Relaxed structures: P42/nmc HfO2(101) on 6H SiC(0001)B

3 cells of HfO2(101) on 8 of SiC(0001)B, with [10-1] along [11-20]; the film is strained by −0.4% and −1.9% in the plane and +2.1% along its normal. The learned potential PET-MAD placed the film on the substrate, for up to three pairs of terminations. DFT then relaxed up to 6 Å on each side of the interface, with the rest of the substrate held and the rest of the film rigid, and the same atoms of each slab alone.

The strained slab of P42/nmc HfO2(101) alone (42 Hf and 84 O atoms), relaxed in r2SCAN+rVV10:
126
Lattice="6.1485 0 0 0 10.6495 0 0 0 33.6" pbc="T T F"
O 2.086 2.446 7.009
O 2.085 5.994 7.008
O 2.086 9.545 7.008
O 5.41 0.667 7.191
O 5.409 4.217 7.191
O 5.409 7.767 7.191
Hf 3.244 0.664 7.92
Hf 0.211 2.444 7.871
Hf 3.242 4.214 7.918
Hf 0.21 5.994 7.871
Hf 3.243 7.764 7.92
Hf 0.211 9.544 7.871
O 4.101 2.439 8.551
O 4.101 5.989 8.551
O 4.101 9.539 8.552
O 1.363 0.668 8.758
O 1.362 4.217 8.759
O 1.363 7.767 8.758
O 0.042 2.443 9.948
O 0.042 5.993 9.948
O 0.042 9.543 9.948
O 3.464 0.664 10.186
O 3.464 4.214 10.187
O 3.464 7.764 10.186
Hf 1.26 0.664 10.812
Hf 4.323 2.439 10.836
Hf 1.261 4.214 10.812
Hf 4.323 5.988 10.836
Hf 1.26 7.764 10.812
Hf 4.324 9.538 10.837
O 2.105 2.44 11.44
O 2.105 5.99 11.44
O 2.105 9.539 11.44
O 5.55 0.667 11.708
O 5.55 4.218 11.708
O 5.55 7.768 11.708
O 4.178 2.443 12.921
O 4.178 5.993 12.921
O 4.178 9.543 12.921
O 1.513 0.664 13.218
O 1.513 4.214 13.218
O 1.513 7.764 13.218
Hf 5.444 0.668 13.773
Hf 5.444 4.218 13.773
Hf 5.444 7.767 13.773
Hf 2.331 2.44 13.857
Hf 2.331 5.99 13.857
Hf 2.331 9.54 13.857
O 0.108 2.444 14.42
O 0.108 5.994 14.42
O 0.108 9.543 14.42
O 3.596 0.662 14.71
O 3.596 4.212 14.71
O 3.596 7.762 14.71
O 2.188 2.443 15.914
O 2.188 5.993 15.914
O 2.188 9.543 15.914
O 5.671 0.664 16.211
O 5.671 4.214 16.211
O 5.671 7.764 16.211
Hf 3.454 0.668 16.766
Hf 0.341 2.44 16.849
Hf 3.454 4.218 16.766
Hf 0.341 5.99 16.849
Hf 3.454 7.767 16.766
Hf 0.341 9.54 16.849
O 4.266 2.444 17.413
O 4.266 5.994 17.413
O 4.266 9.543 17.413
O 1.606 0.662 17.702
O 1.606 4.212 17.702
O 1.606 7.762 17.702
O 0.198 2.443 18.907
O 0.198 5.993 18.907
O 0.198 9.543 18.907
O 3.681 0.664 19.203
O 3.681 4.214 19.203
O 3.681 7.764 19.203
Hf 1.464 0.668 19.759
Hf 4.499 2.44 19.842
Hf 1.464 4.218 19.759
Hf 4.499 5.99 19.842
Hf 1.464 7.767 19.759
Hf 4.499 9.54 19.842
O 2.276 2.444 20.406
O 2.276 5.994 20.406
O 2.276 9.543 20.406
O 5.764 0.662 20.695
O 5.764 4.212 20.695
O 5.764 7.762 20.695
O 4.39 2.438 21.904
O 4.39 5.987 21.904
O 4.39 9.537 21.904
O 1.691 0.667 22.177
O 1.691 4.217 22.177
O 1.691 7.767 22.177
Hf 5.62 0.667 22.781
Hf 2.536 2.442 22.802
Hf 5.62 4.217 22.781
Hf 2.536 5.992 22.802
Hf 5.62 7.766 22.781
Hf 2.536 9.542 22.802
O 0.324 2.443 23.432
O 0.324 5.992 23.432
O 0.324 9.542 23.432
O 3.756 0.662 23.671
O 3.756 4.212 23.671
O 3.756 7.761 23.671
O 2.428 2.435 24.854
O 2.428 5.985 24.854
O 2.428 9.534 24.854
O 5.849 0.667 25.072
O 5.849 4.217 25.072
O 5.849 7.767 25.072
Hf 3.589 0.662 25.749
Hf 0.56 2.447 25.7
Hf 3.589 4.212 25.749
Hf 0.56 5.997 25.7
Hf 3.589 7.762 25.749
Hf 0.56 9.547 25.7
O 4.529 2.44 26.43
O 4.529 5.99 26.43
O 4.529 9.54 26.43
O 1.714 0.656 26.617
O 1.714 4.206 26.617
O 1.714 7.755 26.617

The interface (72 C, 42 Hf, 84 O and 72 Si atoms), relaxed in r2SCAN+rVV10:
270
Lattice="6.1485 0 0 0 10.6495 0 0 0 56" pbc="T T F"
Si 0.003 1.832 6.607
Si 1.49 4.412 6.609
Si 4.657 4.412 6.607
Si 3.077 7.157 6.607
Si 1.583 9.737 6.607
Si 4.564 9.737 6.609
C 6.148 0.001 6.83
C 3.073 5.326 6.83
C 1.524 2.672 6.859
C 4.631 2.674 6.861
C 6.148 5.307 6.859
C 1.556 7.999 6.861
C 4.599 7.997 6.859
C 3.073 10.631 6.859
Si 3.074 0.032 8.722
Si 1.565 2.648 8.721
Si 4.585 2.648 8.723
Si -0.001 5.357 8.722
Si 1.511 7.972 8.723
Si 4.639 7.972 8.721
Si 0 0.001 8.833
Si 3.074 5.326 8.833
C 0 1.78 9.368
C 3.074 1.776 9.387
C 1.532 4.436 9.368
C 4.616 4.436 9.368
C 0 7.101 9.387
C 3.074 7.105 9.368
C 1.541 9.76 9.368
C 4.606 9.761 9.368
Si 0 1.775 11.269
Si 3.074 1.775 11.269
Si 1.537 4.437 11.269
Si 4.611 4.437 11.269
Si 0 7.1 11.269
Si 3.074 7.1 11.269
Si 1.537 9.762 11.269
Si 4.611 9.762 11.269
C 1.537 0.887 11.895
C 4.611 0.887 11.895
C 0 3.55 11.895
C 3.074 3.55 11.895
C 1.537 6.212 11.895
C 4.611 6.212 11.895
C 0 8.875 11.895
C 3.074 8.875 11.895
Si 1.537 0.887 13.78
Si 4.611 0.887 13.78
Si 0 3.55 13.78
Si 3.074 3.55 13.78
Si 1.537 6.212 13.78
Si 4.611 6.212 13.78
Si 0 8.875 13.78
Si 3.074 8.875 13.78
C 0 0 14.405
C 3.074 0 14.405
C 1.537 2.662 14.405
C 4.611 2.662 14.405
C 0 5.325 14.405
C 3.074 5.325 14.405
C 1.537 7.987 14.405
C 4.611 7.987 14.405
Si 0 0 16.296
Si 3.074 0 16.296
Si 1.537 2.662 16.296
Si 4.611 2.662 16.296
Si 0 5.325 16.296
Si 3.074 5.325 16.296
Si 1.537 7.987 16.296
Si 4.611 7.987 16.296
C 1.537 0.887 16.927
C 4.611 0.887 16.927
C 0 3.55 16.927
C 3.074 3.55 16.927
C 1.537 6.212 16.927
C 4.611 6.212 16.927
C 0 8.875 16.927
C 3.074 8.875 16.927
Si 1.537 0.887 18.812
Si 4.611 0.887 18.812
Si 0 3.55 18.812
Si 3.074 3.55 18.812
Si 1.537 6.212 18.812
Si 4.611 6.212 18.812
Si 0 8.875 18.812
Si 3.074 8.875 18.812
C 0 1.775 19.438
C 3.074 1.775 19.438
C 1.537 4.437 19.438
C 4.611 4.437 19.438
C 0 7.1 19.438
C 3.074 7.1 19.438
C 1.537 9.762 19.438
C 4.611 9.762 19.438
Si 0 1.775 21.323
Si 3.074 1.775 21.323
Si 1.537 4.437 21.323
Si 4.611 4.437 21.323
Si 0 7.1 21.323
Si 3.074 7.1 21.323
Si 1.537 9.762 21.323
Si 4.611 9.762 21.323
C 0 0 21.948
C 3.074 0 21.948
C 1.537 2.662 21.948
C 4.611 2.662 21.948
C 0 5.325 21.948
C 3.074 5.325 21.948
C 1.537 7.987 21.948
C 4.611 7.987 21.948
Si 1.527 2.674 23.826
Si 4.601 2.673 23.848
Si 1.531 7.997 23.827
Si 4.604 7.989 23.839
Si 0.013 10.644 23.842
Si 3.051 10.641 23.841
Si 0.016 5.32 23.858
Si 3.048 5.312 23.852
C 3.05 1.771 24.435
C 6.147 1.779 24.431
C 0.001 7.116 24.448
C 3.056 7.098 24.423
C 4.609 4.469 24.487
C 1.531 9.737 24.546
C 4.608 9.783 24.461
C 1.527 4.399 24.56
Si 0.063 1.725 26.286
Si 2.947 1.726 26.292
Si 0.091 7.043 26.313
Si 2.958 7.043 26.277
Si 4.59 9.881 26.32
Si 4.597 4.55 26.369
Si 1.534 9.748 26.521
Si 1.522 4.411 26.575
C 4.588 0.976 26.933
C 1.492 0.867 27.019
C 3.16 3.491 27.027
C 1.521 6.185 26.981
C 4.596 6.35 26.957
C 3.145 8.819 27
C 6.027 3.48 27.076
C 6.05 8.887 27.099
Si 4.569 7.971 27.844
Si 4.566 2.591 27.868
O 4.531 2.176 29.46
O 4.679 8.185 29.479
O 2.147 10.316 29.748
Hf 0.033 10.287 29.757
O 4.895 5.078 29.907
O 1.987 3.365 30.093
O 2.055 6.76 30.131
Hf 2.778 1.487 30.479
Hf 6.013 3.339 30.636
Hf 2.87 8.584 30.563
O 0.577 1.361 30.679
Hf 3.01 5.032 30.667
Hf 6.06 6.761 30.686
O 0.636 8.72 30.853
O 4.376 10.404 31.079
O 0.721 5.053 31.425
O 4.159 3.207 31.605
O 4.213 6.995 31.585
O 2.671 1.284 32.486
O 2.728 8.821 32.562
O 2.921 5.105 32.726
O 0.24 3.184 32.877
O 0.254 6.932 32.898
O 0.107 10.407 33.021
Hf 4.119 10.409 33.215
Hf 4.138 3.329 33.584
Hf 1.043 5.061 33.567
Hf 4.128 6.848 33.582
Hf 0.981 1.437 33.67
Hf 0.976 8.709 33.664
O 4.851 1.509 34.123
O 5.036 5.081 34.146
O 4.88 8.651 34.124
O 2.276 3.271 34.447
O 2.279 6.889 34.464
O 2.294 10.412 34.477
O 0.889 1.532 35.688
O 0.889 5.082 35.688
O 0.889 8.632 35.688
O 4.372 3.303 35.985
O 4.372 6.853 35.985
O 4.372 10.403 35.985
Hf 2.155 3.306 36.54
Hf 2.155 6.856 36.54
Hf 2.155 10.406 36.54
Hf 5.19 1.529 36.624
Hf 5.19 5.079 36.624
Hf 5.19 8.629 36.624
O 2.967 1.532 37.188
O 2.967 5.082 37.188
O 2.967 8.632 37.188
O 0.307 3.301 37.477
O 0.307 6.851 37.477
O 0.307 10.401 37.477
O 5.047 1.532 38.681
O 5.047 5.082 38.681
O 5.047 8.632 38.681
O 2.382 3.303 38.978
O 2.382 6.853 38.978
O 2.382 10.403 38.978
Hf 0.165 3.306 39.533
Hf 0.165 6.856 39.533
Hf 0.165 10.406 39.533
Hf 3.2 1.529 39.617
Hf 3.2 5.079 39.617
Hf 3.2 8.629 39.617
O 0.977 1.532 40.18
O 0.977 5.082 40.18
O 0.977 8.632 40.18
O 4.465 3.301 40.47
O 4.465 6.851 40.47
O 4.465 10.401 40.47
O 3.057 1.532 41.674
O 3.057 5.082 41.674
O 3.057 8.632 41.674
O 0.392 3.303 41.97
O 0.392 6.853 41.97
O 0.392 10.403 41.97
Hf 4.324 3.306 42.526
Hf 4.324 6.856 42.526
Hf 4.324 10.406 42.526
Hf 1.21 1.529 42.609
Hf 1.21 5.079 42.609
Hf 1.21 8.629 42.609
O 5.136 1.532 43.173
O 5.136 5.082 43.173
O 5.136 8.632 43.173
O 2.475 3.301 43.462
O 2.475 6.851 43.462
O 2.475 10.401 43.462
O 1.101 1.526 44.672
O 1.101 5.076 44.672
O 1.101 8.626 44.672
O 4.55 3.306 44.944
O 4.55 6.855 44.944
O 4.55 10.405 44.944
Hf 2.33 3.305 45.549
Hf 2.33 6.855 45.549
Hf 2.33 10.405 45.549
Hf 5.395 1.531 45.569
Hf 5.395 5.08 45.569
Hf 5.395 8.63 45.569
O 3.183 1.532 46.199
O 3.183 5.081 46.199
O 3.183 8.631 46.199
O 0.467 3.3 46.438
O 0.467 6.85 46.438
O 0.467 10.4 46.438
O 5.288 1.524 47.621
O 5.288 5.073 47.621
O 5.288 8.623 47.621
O 2.56 3.306 47.839
O 2.56 6.856 47.839
O 2.56 10.405 47.839
Hf 3.419 1.536 48.467
Hf 0.299 3.301 48.516
Hf 3.419 5.086 48.467
Hf 0.299 6.851 48.516
Hf 3.419 8.636 48.467
Hf 0.299 10.401 48.516
O 1.24 1.529 49.198
O 1.24 5.079 49.198
O 1.24 8.629 49.198
O 4.574 3.294 49.385
O 4.574 6.844 49.385
O 4.574 10.394 49.385

The interface (72 C, 42 Hf, 84 O and 72 Si atoms), relaxed in r2SCAN+rVV10:
270
Lattice="6.1485 0 0 0 10.6495 0 0 0 57.6" pbc="T T F"
Si 1.538 0.93 7.247
Si 0.037 3.525 7.247
Si 3.036 3.524 7.246
Si 4.613 6.254 7.247
Si 3.112 8.85 7.247
Si 6.11 8.849 7.246
C 0.026 1.786 7.532
C 3.053 1.784 7.529
C 1.537 4.404 7.531
C 4.61 4.434 7.494
C 3.1 7.111 7.532
C 6.127 7.109 7.529
C 4.611 9.728 7.531
C 1.536 9.758 7.494
Si 3.081 1.769 9.413
Si 6.143 1.771 9.415
Si 1.538 4.443 9.413
Si 0.007 7.094 9.413
Si 3.068 7.096 9.415
Si 4.612 9.768 9.413
Si 4.611 4.436 9.505
Si 1.537 9.761 9.505
C 3.078 0 10.047
C 6.144 0.002 10.047
C 4.61 2.658 10.047
C 0.003 5.325 10.047
C 3.07 5.327 10.047
C 1.536 7.982 10.047
C 1.538 2.662 10.066
C 4.612 7.986 10.066
Si 0 0 11.952
Si 3.074 0 11.952
Si 1.537 2.662 11.952
Si 4.611 2.662 11.952
Si 0 5.325 11.952
Si 3.074 5.325 11.952
Si 1.537 7.987 11.952
Si 4.611 7.987 11.952
C 0 1.775 12.583
C 3.074 1.775 12.583
C 1.537 4.437 12.583
C 4.611 4.437 12.583
C 0 7.1 12.583
C 3.074 7.1 12.583
C 1.537 9.762 12.583
C 4.611 9.762 12.583
Si 0 1.775 14.468
Si 3.074 1.775 14.468
Si 1.537 4.437 14.468
Si 4.611 4.437 14.468
Si 0 7.1 14.468
Si 3.074 7.1 14.468
Si 1.537 9.762 14.468
Si 4.611 9.762 14.468
C 1.537 0.887 15.094
C 4.611 0.887 15.094
C 0 3.55 15.094
C 3.074 3.55 15.094
C 1.537 6.212 15.094
C 4.611 6.212 15.094
C 0 8.875 15.094
C 3.074 8.875 15.094
Si 1.537 0.887 16.98
Si 4.611 0.887 16.98
Si 0 3.55 16.98
Si 3.074 3.55 16.98
Si 1.537 6.212 16.98
Si 4.611 6.212 16.98
Si 0 8.875 16.98
Si 3.074 8.875 16.98
C 0 0 17.604
C 3.074 0 17.604
C 1.537 2.662 17.604
C 4.611 2.662 17.604
C 0 5.325 17.604
C 3.074 5.325 17.604
C 1.537 7.987 17.604
C 4.611 7.987 17.604
Si 0 0 19.495
Si 3.074 0 19.495
Si 1.537 2.662 19.495
Si 4.611 2.662 19.495
Si 0 5.325 19.495
Si 3.074 5.325 19.495
Si 1.537 7.987 19.495
Si 4.611 7.987 19.495
C 1.537 0.887 20.126
C 4.611 0.887 20.126
C 0 3.55 20.126
C 3.074 3.55 20.126
C 1.537 6.212 20.126
C 4.611 6.212 20.126
C 0 8.875 20.126
C 3.074 8.875 20.126
Si 1.537 0.887 22.011
Si 4.611 0.887 22.011
Si 0 3.55 22.011
Si 3.074 3.55 22.011
Si 1.537 6.212 22.011
Si 4.611 6.212 22.011
Si 0 8.875 22.011
Si 3.074 8.875 22.011
C 0 1.775 22.637
C 3.074 1.775 22.637
C 1.537 4.437 22.637
C 4.611 4.437 22.637
C 0 7.1 22.637
C 3.074 7.1 22.637
C 1.537 9.762 22.637
C 4.611 9.762 22.637
Si 3.067 1.786 24.544
Si 1.534 4.42 24.54
Si 4.611 4.452 24.507
Si 0.006 7.11 24.545
Si 3.061 7.111 24.546
Si 1.538 9.731 24.539
Si 4.607 9.77 24.512
Si 0.007 1.788 24.55
C 0.002 0.002 25.086
C 3.069 0.004 25.09
C 3.074 5.328 25.084
C 6.144 5.332 25.102
C 4.61 8.013 25.149
C 1.539 2.64 25.22
C 4.609 2.695 25.15
C 1.529 7.956 25.235
Si 3.017 5.296 26.947
Si 0.035 5.301 26.981
Si 4.599 8.074 27.046
Si 0.072 10.6 26.962
Si 3.012 10.608 26.965
Si 4.611 2.773 27.056
Si 1.55 2.617 27.27
Si 1.525 7.944 27.299
C 1.532 4.424 27.535
C 1.539 9.745 27.6
C 4.611 9.87 27.582
C 3.186 1.706 27.712
C 6.069 1.722 27.659
C 4.601 4.556 27.66
C 3.155 7.033 27.709
C 6.021 7.034 27.77
Si 4.65 0.817 28.663
Si 4.537 6.163 28.697
O 4.364 6.08 30.328
O 4.565 2.675 30.686
O 4.539 9.431 30.733
O 1.801 0.748 30.811
O 1.699 4.18 30.93
O 1.701 7.92 30.94
Hf 5.685 0.731 31.215
Hf 2.694 2.486 31.517
Hf 2.658 9.642 31.509
Hf 5.771 4.127 31.629
Hf 2.514 6.058 31.567
Hf 5.758 7.972 31.627
O 0.35 6.05 31.963
O 0.394 9.769 32.249
O 0.378 2.341 32.269
O 3.967 0.747 32.368
O 3.864 4.464 32.392
O 3.868 7.603 32.413
O 2.549 2.541 33.566
O 2.374 6.04 33.605
O 2.557 9.575 33.559
O 5.994 4.273 33.798
O 6.002 7.84 33.793
O 5.923 0.727 34.211
Hf 3.711 4.283 34.435
Hf 3.715 7.824 34.439
Hf 3.831 0.729 34.456
Hf 0.68 2.484 34.529
Hf 0.685 9.627 34.529
Hf 0.593 6.055 34.559
O 4.567 2.565 35.103
O 4.58 6.054 35.065
O 4.569 9.541 35.105
O 1.971 0.729 35.379
O 1.887 4.278 35.391
O 1.888 7.831 35.387
O 0.524 2.507 36.602
O 0.524 6.057 36.602
O 0.524 9.607 36.602
O 4.007 0.728 36.899
O 4.007 4.278 36.899
O 4.007 7.828 36.899
Hf 1.79 0.732 37.454
Hf 4.825 2.504 37.538
Hf 1.79 4.282 37.454
Hf 4.825 6.054 37.538
Hf 1.79 7.831 37.454
Hf 4.825 9.604 37.538
O 2.602 2.508 38.102
O 2.602 6.058 38.102
O 2.602 9.607 38.102
O 6.09 0.726 38.391
O 6.09 4.276 38.391
O 6.09 7.826 38.391
O 4.682 2.507 39.595
O 4.682 6.057 39.595
O 4.682 9.607 39.595
O 2.017 0.728 39.892
O 2.017 4.278 39.892
O 2.017 7.828 39.892
Hf 5.949 0.732 40.447
Hf 5.949 4.282 40.447
Hf 5.949 7.831 40.447
Hf 2.835 2.504 40.531
Hf 2.835 6.054 40.531
Hf 2.835 9.604 40.531
O 0.612 2.508 41.094
O 0.612 6.058 41.094
O 0.612 9.607 41.094
O 4.1 0.726 41.384
O 4.1 4.276 41.384
O 4.1 7.826 41.384
O 2.692 2.507 42.588
O 2.692 6.057 42.588
O 2.692 9.607 42.588
O 0.027 0.728 42.884
O 0.027 4.278 42.884
O 0.027 7.828 42.884
Hf 3.958 0.732 43.44
Hf 3.958 4.282 43.44
Hf 3.958 7.831 43.44
Hf 0.845 2.504 43.523
Hf 0.845 6.054 43.523
Hf 0.845 9.604 43.523
O 4.771 2.508 44.087
O 4.771 6.058 44.087
O 4.771 9.607 44.087
O 2.11 0.726 44.376
O 2.11 4.276 44.376
O 2.11 7.826 44.376
O 0.736 2.502 45.586
O 0.736 6.051 45.586
O 0.736 9.601 45.586
O 4.185 0.731 45.858
O 4.185 4.281 45.858
O 4.185 7.831 45.858
Hf 1.965 0.731 46.463
Hf 5.03 2.506 46.483
Hf 1.965 4.281 46.463
Hf 5.03 6.056 46.483
Hf 1.965 7.83 46.463
Hf 5.03 9.606 46.483
O 2.818 2.507 47.113
O 2.818 6.056 47.113
O 2.818 9.606 47.113
O 0.102 0.726 47.352
O 0.102 4.276 47.352
O 0.102 7.825 47.352
O 4.923 2.499 48.535
O 4.923 6.049 48.535
O 4.923 9.598 48.535
O 2.195 0.731 48.753
O 2.195 4.281 48.753
O 2.195 7.831 48.753
Hf 6.083 0.726 49.43
Hf 3.054 2.511 49.381
Hf 6.083 4.276 49.43
Hf 3.054 6.061 49.381
Hf 6.083 7.826 49.43
Hf 3.054 9.611 49.381
O 0.875 2.504 50.112
O 0.875 6.054 50.112
O 0.875 9.604 50.112
O 4.209 0.72 50.298
O 4.209 4.27 50.298
O 4.209 7.819 50.298
